Relaxed structures from a DFT study of Co(CO)2 adsorbed on Co/Si-terminated CoSi(100)

They can include metastable forms and reference structures, such as a clean host or a free molecule. Learned potentials proposed many of the starting structures, and made any amorphous part.

A slab (C2Co49O2Si48), relaxed in rev-vdW-DF2 with the first 48 atoms held:
101
Lattice="12.4992 0 0 -3.1248 9.3744 0 0 0 25" pbc="T T F"
Co 0 2.219 6
Co 6.25 2.219 6
Co 3.125 5.344 6
Co 9.374 5.344 6
Co 0 8.469 6
Co 6.25 8.469 6
Si 0.983 0 6.055
Si 7.232 0 6.055
Si 4.107 3.125 6.055
Si 10.357 3.125 6.055
Si 0.983 6.25 6.055
Si 7.232 6.25 6.055
Si 4.687 0.58 6.874
Si 10.937 0.58 6.874
Co 2.468 1.562 6.929
Co 8.718 1.562 6.929
Si 1.562 3.704 6.874
Si 7.812 3.704 6.874
Co -0.657 4.687 6.929
Co 5.593 4.687 6.929
Si -1.562 6.829 6.874
Si 4.687 6.829 6.874
Co 2.468 7.812 6.929
Co 8.718 7.812 6.929
Co 4.687 2.468 8.21
Co 10.937 2.468 8.21
Co 1.562 5.593 8.21
Co 7.812 5.593 8.21
Co -1.562 8.718 8.21
Co 4.687 8.718 8.21
Si 0.58 1.562 8.264
Si 6.829 1.562 8.264
Si 3.704 4.687 8.264
Si 9.954 4.687 8.264
Si 0.58 7.812 8.264
Si 6.829 7.812 8.264
Co 5.344 0 9.139
Co 11.594 0 9.139
Si 3.125 0.983 9.084
Si 9.374 0.983 9.084
Co 2.219 3.125 9.139
Co 8.469 3.125 9.139
Si 0 4.107 9.084
Si 6.25 4.107 9.084
Co -0.906 6.25 9.139
Co 5.344 6.25 9.139
Si 3.125 7.232 9.084
Si 9.374 7.232 9.084
Co 0.017 2.214 10.428
Co 6.268 2.217 10.42
Co 9.38 5.335 10.431
Co 3.133 5.359 10.431
Co 0.007 8.464 10.423
Co 6.274 8.458 10.411
Si 4.109 3.144 10.479
Si 10.361 3.125 10.487
Si 7.233 6.239 10.497
Si 0.98 6.263 10.511
Si -2.14 9.366 10.5
Si 4.12 9.356 10.463
Si 4.681 0.576 11.286
Si 10.953 0.563 11.301
Co 2.479 1.542 11.305
Co 8.759 1.535 11.289
Si 1.566 3.704 11.302
Si 7.81 3.688 11.345
Co -0.648 4.658 11.314
Co 5.602 4.67 11.324
Si -1.555 6.815 11.307
Si 4.687 6.818 11.305
Co 8.74 7.776 11.312
Co 2.459 7.836 11.356
Si 6.891 1.484 12.646
Co 4.711 2.458 12.575
Co 10.985 2.484 12.61
Co 1.609 5.618 12.627
Co 7.835 5.607 12.628
Co -1.497 8.733 12.629
Co 4.75 8.724 12.571
Si 0.607 1.547 12.845
Si 3.733 4.682 12.846
Si 6.864 7.794 12.84
Si 9.948 4.636 12.851
Si 0.635 7.8 12.926
Co 2.211 3.075 13.41
Co -0.923 6.186 13.403
Co 5.309 6.242 13.428
Co 8.476 9.314 13.403
Si 9.488 0.922 13.466
Si 3.198 0.962 13.453
Co 8.446 3.026 13.482
Si 0.094 4.065 13.466
Si 3.206 7.236 13.508
Si 9.466 7.177 13.469
Si 6.276 4.152 13.57
Co 2.253 9.373 13.572
Co 6.22 2.14 14.65
C 5.528 0.464 15.403
C 7.395 2.504 15.885
O 5.289 0.052 16.476
O 8.2 2.74 16.686

A slab (C2Co49O2Si48), relaxed in rev-vdW-DF2 with the first 48 atoms held:
101
Lattice="12.4992 0 0 -3.1248 9.3744 0 0 0 25" pbc="T T F"
Co 0 2.219 6
Co 6.25 2.219 6
Co 3.125 5.344 6
Co 9.374 5.344 6
Co 0 8.469 6
Co 6.25 8.469 6
Si 0.983 0 6.055
Si 7.232 0 6.055
Si 4.107 3.125 6.055
Si 10.357 3.125 6.055
Si 0.983 6.25 6.055
Si 7.232 6.25 6.055
Si 4.687 0.58 6.874
Si 10.937 0.58 6.874
Co 2.468 1.562 6.929
Co 8.718 1.562 6.929
Si 1.562 3.704 6.874
Si 7.812 3.704 6.874
Co -0.657 4.687 6.929
Co 5.593 4.687 6.929
Si -1.562 6.829 6.874
Si 4.687 6.829 6.874
Co 2.468 7.812 6.929
Co 8.718 7.812 6.929
Co 4.687 2.468 8.21
Co 10.937 2.468 8.21
Co 1.562 5.593 8.21
Co 7.812 5.593 8.21
Co -1.562 8.718 8.21
Co 4.687 8.718 8.21
Si 0.58 1.562 8.264
Si 6.829 1.562 8.264
Si 3.704 4.687 8.264
Si 9.954 4.687 8.264
Si 0.58 7.812 8.264
Si 6.829 7.812 8.264
Co 5.344 0 9.139
Co 11.594 0 9.139
Si 3.125 0.983 9.084
Si 9.374 0.983 9.084
Co 2.219 3.125 9.139
Co 8.469 3.125 9.139
Si 0 4.107 9.084
Si 6.25 4.107 9.084
Co -0.906 6.25 9.139
Co 5.344 6.25 9.139
Si 3.125 7.232 9.084
Si 9.374 7.232 9.084
Co 0.014 2.217 10.426
Co 6.269 2.22 10.427
Co 3.132 5.348 10.43
Co 9.383 5.336 10.428
Co 0.012 8.467 10.426
Co 6.268 8.462 10.417
Si 4.108 3.133 10.494
Si 10.359 3.127 10.49
Si 7.234 6.238 10.492
Si 0.979 6.254 10.5
Si -2.139 9.371 10.496
Si 4.116 9.362 10.472
Si 4.687 0.572 11.307
Si 10.955 0.564 11.296
Co 2.482 1.539 11.312
Co 8.752 1.54 11.294
Si 1.565 3.7 11.304
Si 7.82 3.684 11.341
Co -0.648 4.66 11.315
Co 5.602 4.674 11.32
Si -1.559 6.813 11.305
Si 4.684 6.826 11.3
Co 2.476 7.806 11.319
Co 8.736 7.776 11.307
Co 4.715 2.483 12.598
Co 10.981 2.479 12.606
Co 1.602 5.625 12.618
Co 7.836 5.585 12.611
Co -1.512 8.73 12.614
Co 4.741 8.739 12.592
Si 6.88 1.511 12.69
Si 0.61 1.544 12.844
Si 3.72 4.691 12.848
Si 6.87 7.785 12.838
Si 9.962 4.628 12.874
Si 0.621 7.809 12.875
Co 5.347 0.001 13.446
Co 2.203 3.08 13.407
Co -0.922 6.192 13.404
Co 5.304 6.258 13.418
Co 8.481 9.306 13.397
Si 9.507 0.897 13.467
Si 3.208 0.957 13.476
Si 0.091 4.072 13.468
Si 3.198 7.238 13.489
Si 9.464 7.17 13.466
Co 8.512 2.965 13.554
Si 6.241 4.191 13.551
Co 6.464 2.353 14.74
C 8.068 2.898 15.453
C 5.294 2.334 16.061
O 8.706 3.194 16.395
O 4.509 2.374 16.907

A slab (C2Co49O2Si48), relaxed in rev-vdW-DF2 with the first 48 atoms held:
101
Lattice="12.4992 0 0 -3.1248 9.3744 0 0 0 25" pbc="T T F"
Co 0 2.219 6
Co 6.25 2.219 6
Co 3.125 5.344 6
Co 9.374 5.344 6
Co 0 8.469 6
Co 6.25 8.469 6
Si 0.983 0 6.055
Si 7.232 0 6.055
Si 4.107 3.125 6.055
Si 10.357 3.125 6.055
Si 0.983 6.25 6.055
Si 7.232 6.25 6.055
Si 4.687 0.58 6.874
Si 10.937 0.58 6.874
Co 2.468 1.562 6.929
Co 8.718 1.562 6.929
Si 1.562 3.704 6.874
Si 7.812 3.704 6.874
Co -0.657 4.687 6.929
Co 5.593 4.687 6.929
Si -1.562 6.829 6.874
Si 4.687 6.829 6.874
Co 2.468 7.812 6.929
Co 8.718 7.812 6.929
Co 4.687 2.468 8.21
Co 10.937 2.468 8.21
Co 1.562 5.593 8.21
Co 7.812 5.593 8.21
Co -1.562 8.718 8.21
Co 4.687 8.718 8.21
Si 0.58 1.562 8.264
Si 6.829 1.562 8.264
Si 3.704 4.687 8.264
Si 9.954 4.687 8.264
Si 0.58 7.812 8.264
Si 6.829 7.812 8.264
Co 5.344 0 9.139
Co 11.594 0 9.139
Si 3.125 0.983 9.084
Si 9.374 0.983 9.084
Co 2.219 3.125 9.139
Co 8.469 3.125 9.139
Si 0 4.107 9.084
Si 6.25 4.107 9.084
Co -0.906 6.25 9.139
Co 5.344 6.25 9.139
Si 3.125 7.232 9.084
Si 9.374 7.232 9.084
Co 0.018 2.212 10.417
Co 6.262 2.217 10.426
Co 3.139 5.342 10.426
Co 9.394 5.345 10.426
Co 0.009 8.461 10.428
Co 6.256 8.473 10.43
Si 7.229 0.005 10.5
Si 4.111 3.121 10.496
Si 10.365 3.112 10.472
Si 0.985 6.252 10.49
Si 7.233 6.258 10.493
Si -2.14 9.363 10.492
Si 4.691 0.564 11.305
Si 10.934 0.576 11.3
Co 2.486 1.526 11.307
Co 8.726 1.556 11.319
Si 1.581 3.688 11.296
Si 7.812 3.696 11.307
Co -0.622 4.664 11.294
Co 5.607 4.664 11.312
Si -1.554 6.809 11.341
Si 4.689 6.825 11.304
Co 2.476 7.784 11.315
Co 8.726 7.799 11.32
Co 4.738 2.481 12.614
Co 10.991 2.49 12.592
Co 1.607 5.604 12.606
Co 7.84 5.608 12.597
Co -1.538 8.71 12.612
Co 4.727 8.749 12.618
Si 10.005 4.635 12.689
Si 0.62 1.535 12.838
Si 3.735 4.669 12.844
Si 6.845 7.816 12.848
Si 6.871 1.56 12.875
Si 0.587 7.753 12.874
Co 11.553 0.008 13.418
Co 2.232 3.057 13.397
Co 8.473 3.126 13.446
Co 5.328 6.205 13.407
Co 2.203 9.317 13.404
Si 3.215 0.921 13.466
Si 9.448 0.988 13.489
Si 0.132 4.021 13.467
Si 6.333 4.082 13.476
Si 3.216 7.197 13.468
Co -0.862 6.09 13.552
Si 9.366 7.314 13.551
Co 9.591 5.475 14.739
C -1.304 6.021 15.451
C 8.423 5.45 16.063
O -0.666 6.317 16.394
O 7.64 5.485 16.911

A slab (C2Co49O2Si48), relaxed in rev-vdW-DF2 with the first 48 atoms held:
101
Lattice="12.4992 0 0 -3.1248 9.3744 0 0 0 25" pbc="T T F"
Co 0 2.219 6
Co 6.25 2.219 6
Co 3.125 5.344 6
Co 9.374 5.344 6
Co 0 8.469 6
Co 6.25 8.469 6
Si 0.983 0 6.055
Si 7.232 0 6.055
Si 4.107 3.125 6.055
Si 10.357 3.125 6.055
Si 0.983 6.25 6.055
Si 7.232 6.25 6.055
Si 4.687 0.58 6.874
Si 10.937 0.58 6.874
Co 2.468 1.562 6.929
Co 8.718 1.562 6.929
Si 1.562 3.704 6.874
Si 7.812 3.704 6.874
Co -0.657 4.687 6.929
Co 5.593 4.687 6.929
Si -1.562 6.829 6.874
Si 4.687 6.829 6.874
Co 2.468 7.812 6.929
Co 8.718 7.812 6.929
Co 4.687 2.468 8.21
Co 10.937 2.468 8.21
Co 1.562 5.593 8.21
Co 7.812 5.593 8.21
Co -1.562 8.718 8.21
Co 4.687 8.718 8.21
Si 0.58 1.562 8.264
Si 6.829 1.562 8.264
Si 3.704 4.687 8.264
Si 9.954 4.687 8.264
Si 0.58 7.812 8.264
Si 6.829 7.812 8.264
Co 5.344 0 9.139
Co 11.594 0 9.139
Si 3.125 0.983 9.084
Si 9.374 0.983 9.084
Co 2.219 3.125 9.139
Co 8.469 3.125 9.139
Si 0 4.107 9.084
Si 6.25 4.107 9.084
Co -0.906 6.25 9.139
Co 5.344 6.25 9.139
Si 3.125 7.232 9.084
Si 9.374 7.232 9.084
Co 0.021 2.219 10.423
Co 6.262 2.215 10.425
Co 3.137 5.335 10.424
Co 9.382 5.341 10.421
Co 0.016 8.463 10.42
Co 6.258 8.472 10.429
Si 7.229 0 10.5
Si 4.11 3.119 10.498
Si 10.366 3.118 10.486
Si 0.982 6.241 10.504
Si 7.226 6.254 10.485
Si -2.136 9.372 10.487
Si 4.699 0.56 11.305
Si 10.942 0.577 11.306
Co 2.494 1.525 11.31
Co 8.729 1.545 11.321
Si 1.576 3.689 11.305
Si 7.813 3.685 11.317
Co -0.63 4.675 11.324
Co 5.612 4.656 11.317
Si -1.544 6.831 11.298
Si 4.688 6.815 11.305
Co 2.475 7.775 11.32
Co 8.726 7.803 11.288
Co 4.753 2.481 12.616
Co 10.993 2.483 12.599
Co 1.599 5.588 12.628
Co 7.842 5.639 12.599
Co -1.521 8.723 12.604
Co 4.724 8.732 12.614
Si 9.937 4.697 12.683
Si 0.621 1.529 12.835
Si 3.733 4.664 12.845
Si 6.849 7.806 12.841
Si 6.882 1.555 12.875
Si 0.589 7.755 12.882
Co 2.245 3.047 13.399
Co 5.338 6.193 13.407
Si 9.416 7.237 13.448
Co 2.215 9.313 13.402
Co 8.453 9.33 13.421
Si 3.234 0.921 13.463
Si 9.468 0.943 13.481
Co 8.515 3.088 13.452
Si 0.147 3.996 13.54
Si 6.367 4.072 13.481
Co -0.998 6.183 13.533
Si 3.213 7.179 13.473
Co 10.768 4.221 14.742
C -1.203 5.801 15.482
C 10.606 3.03 16.029
O -0.946 6.479 16.405
O 10.554 2.245 16.876

A slab (C2Co49O2Si48), relaxed in rev-vdW-DF2 with the first 48 atoms held:
101
Lattice="12.4992 0 0 -3.1248 9.3744 0 0 0 25" pbc="T T F"
Co 0 2.219 6
Co 6.25 2.219 6
Co 3.125 5.344 6
Co 9.374 5.344 6
Co 0 8.469 6
Co 6.25 8.469 6
Si 0.983 0 6.055
Si 7.232 0 6.055
Si 4.107 3.125 6.055
Si 10.357 3.125 6.055
Si 0.983 6.25 6.055
Si 7.232 6.25 6.055
Si 4.687 0.58 6.874
Si 10.937 0.58 6.874
Co 2.468 1.562 6.929
Co 8.718 1.562 6.929
Si 1.562 3.704 6.874
Si 7.812 3.704 6.874
Co -0.657 4.687 6.929
Co 5.593 4.687 6.929
Si -1.562 6.829 6.874
Si 4.687 6.829 6.874
Co 2.468 7.812 6.929
Co 8.718 7.812 6.929
Co 4.687 2.468 8.21
Co 10.937 2.468 8.21
Co 1.562 5.593 8.21
Co 7.812 5.593 8.21
Co -1.562 8.718 8.21
Co 4.687 8.718 8.21
Si 0.58 1.562 8.264
Si 6.829 1.562 8.264
Si 3.704 4.687 8.264
Si 9.954 4.687 8.264
Si 0.58 7.812 8.264
Si 6.829 7.812 8.264
Co 5.344 0 9.139
Co 11.594 0 9.139
Si 3.125 0.983 9.084
Si 9.374 0.983 9.084
Co 2.219 3.125 9.139
Co 8.469 3.125 9.139
Si 0 4.107 9.084
Si 6.25 4.107 9.084
Co -0.906 6.25 9.139
Co 5.344 6.25 9.139
Si 3.125 7.232 9.084
Si 9.374 7.232 9.084
Co 0.024 2.224 10.419
Co 6.26 2.213 10.422
Co 3.137 5.336 10.429
Co 9.39 5.34 10.417
Co 0.018 8.464 10.424
Co 6.258 8.481 10.433
Si 0.992 -0.001 10.486
Si 7.229 0.005 10.51
Si 4.11 3.116 10.502
Si 10.367 3.12 10.48
Si 0.982 6.245 10.505
Si 7.229 6.256 10.477
Si 4.702 0.562 11.309
Si 10.949 0.573 11.297
Co 2.5 1.526 11.315
Si 1.576 3.686 11.308
Si 7.809 3.692 11.305
Co -0.635 4.681 11.33
Co 5.609 4.658 11.313
Si -1.541 6.835 11.297
Si 4.689 6.816 11.309
Co 2.476 7.774 11.325
Co 8.726 7.801 11.285
Co 8.71 1.575 11.357
Co 4.764 2.485 12.632
Co 11.004 2.462 12.577
Co 1.586 5.582 12.628
Co 7.846 5.612 12.583
Co -1.525 8.719 12.606
Co 4.724 8.73 12.628
Si 9.944 4.686 12.676
Si 0.622 1.526 12.836
Si 3.725 4.666 12.848
Si 6.857 7.786 12.845
Si 6.885 1.547 12.918
Si 0.587 7.756 12.897
Co 2.234 3.048 13.407
Co 5.34 6.183 13.42
Si 9.405 7.231 13.439
Co 2.21 9.309 13.405
Co 8.454 9.327 13.42
Si 3.233 0.923 13.467
Si 9.48 0.903 13.461
Si 0.116 3.986 13.536
Si 6.353 4.076 13.473
Co -0.981 6.177 13.547
Si 3.209 7.171 13.475
Co 8.551 3.049 13.593
Co 10.702 4.227 14.709
C 9.051 3.132 15.281
C -1.263 5.881 15.411
O 9.446 3.187 16.398
O -1.17 6.427 16.449
